Relaxed structures: P4/nmm HfSiS(001) on Fm-3m Cs2TeCl6(100)

4 cells of HfSiS(001) on 1 of Cs2TeCl6(100), with [010] along [011]; the film is strained by +4.4% and +4.4% in the plane and −2.5% along its normal. The learned potential PET-MAD placed the film on the substrate, for up to three pairs of terminations. DFT then relaxed up to 6 Å on each side of the interface, with the rest of the substrate held and the rest of the film rigid, and the same atoms of each slab alone.

The interface (24 Cl, 8 Cs, 16 Hf, 16 S, 16 Si and 4 Te atoms), relaxed in r2SCAN+rVV10:
84
Lattice="7.3418 0 0 0 7.3418 0 0 0 50.4" pbc="T T F"
Cl 3.665 3.672 6.737
Cs 3.669 0.001 7.085
Te 3.674 3.671 9.328
Cl 5.466 1.849 9.385
Cl 1.875 1.853 9.386
Cl 1.876 5.484 9.389
Cl 5.469 5.486 9.383
Cs 0.005 3.668 11.942
Cl 3.676 3.669 11.873
Cs 3.674 7.341 12.015
Cl 7.339 7.338 12.023
Te 0 0 14.585
Cl 1.803 1.803 14.585
Cl 5.539 1.803 14.585
Cl 1.803 5.539 14.585
Cl 5.539 5.539 14.585
Cl 0 0 17.135
Cs 3.671 0 17.181
Cs 0 3.671 17.181
Cl 3.671 3.671 17.227
Cl 1.868 1.868 19.777
Cl 5.474 1.868 19.777
Te 3.671 3.671 19.777
Cl 1.868 5.474 19.777
Cl 5.474 5.474 19.777
Cl 3.671 3.668 22.316
Cs 7.341 3.663 22.341
Cs 3.668 7.338 22.4
Cl 7.335 7.334 22.521
Cl 1.797 1.788 24.875
Cl 5.538 1.789 24.881
Cl 1.796 5.534 24.872
Cl 5.539 5.535 24.878
Te 7.338 7.331 25.008
Cs 0.003 3.659 27.143
Cl -0.001 7.32 27.723
S 1.864 1.857 29.906
S 5.477 1.857 29.906
S 1.864 5.432 29.906
S 5.477 5.432 29.905
Hf 7.341 7.315 30.738
Hf 3.67 3.644 30.85
Hf 3.67 7.315 30.821
Hf 7.341 3.643 30.877
Si 3.67 1.803 32.934
Si 7.341 1.795 32.919
Si 1.836 3.644 32.946
Si 5.504 3.644 32.946
Si 3.67 5.485 32.934
Si 7.341 5.492 32.919
Si 1.829 7.314 32.905
Si 5.511 7.314 32.905
Hf 1.835 1.808 35.047
Hf 5.505 1.808 35.047
Hf 1.835 5.479 35.047
Hf 5.505 5.479 35.047
S -0.001 3.643 35.886
S 3.67 3.643 35.886
S -0.001 7.314 35.886
S 3.67 7.314 35.886
S 1.835 1.807 37.775
S 5.506 1.807 37.775
S 1.835 5.478 37.775
S 5.506 5.478 37.775
Hf -0.001 3.642 38.614
Hf 3.67 3.642 38.614
Hf -0.001 7.313 38.614
Hf 3.67 7.313 38.614
Si 3.668 1.807 40.712
Si 7.339 1.807 40.712
Si 1.833 3.645 40.713
Si 5.503 3.645 40.713
Si 3.668 5.478 40.712
Si 7.339 5.478 40.712
Si 1.833 7.316 40.713
Si 5.503 7.316 40.713
Hf 1.835 1.808 42.806
Hf 5.506 1.808 42.806
Hf 1.835 5.479 42.806
Hf 5.506 5.479 42.806
S 0 3.644 43.721
S 3.671 3.644 43.721
S 0 7.315 43.721
S 3.671 7.315 43.721

The strained slab of P4/nmm HfSiS(001) alone (16 Hf, 16 S and 16 Si atoms), relaxed in r2SCAN+rVV10:
48
Lattice="7.3418 0 0 0 7.3418 0 0 0 26.88" pbc="T T F"
S 1.836 1.802 6.507
S 5.506 1.802 6.507
S 1.836 5.473 6.507
S 5.506 5.473 6.507
Hf 0 3.637 7.439
Hf 3.671 3.637 7.439
Hf 0 7.308 7.439
Hf 3.671 7.308 7.439
Si 0 1.802 9.536
Si 3.671 1.802 9.536
Si 1.835 3.637 9.536
Si 5.506 3.637 9.536
Si 0 5.473 9.536
Si 3.671 5.473 9.536
Si 1.835 7.308 9.536
Si 5.506 7.308 9.536
Hf 1.835 1.801 11.657
Hf 5.506 1.801 11.657
Hf 1.835 5.472 11.657
Hf 5.506 5.472 11.657
S 0 3.636 12.495
S 3.671 3.636 12.495
S 0 7.307 12.495
S 3.671 7.307 12.495
S 1.836 1.801 14.385
S 5.506 1.801 14.385
S 1.836 5.471 14.385
S 5.506 5.471 14.385
Hf 0 3.635 15.224
Hf 3.671 3.635 15.224
Hf 0 7.306 15.224
Hf 3.671 7.306 15.224
Si 3.669 1.8 17.322
Si 7.34 1.8 17.322
Si 1.833 3.638 17.323
Si 5.504 3.638 17.323
Si 3.669 5.471 17.322
Si 7.34 5.471 17.322
Si 1.833 7.309 17.323
Si 5.504 7.309 17.323
Hf 1.836 1.801 19.416
Hf 5.507 1.801 19.416
Hf 1.836 5.472 19.416
Hf 5.507 5.472 19.416
S 0.001 3.638 20.331
S 3.672 3.638 20.331
S 0.001 7.309 20.331
S 3.672 7.309 20.331
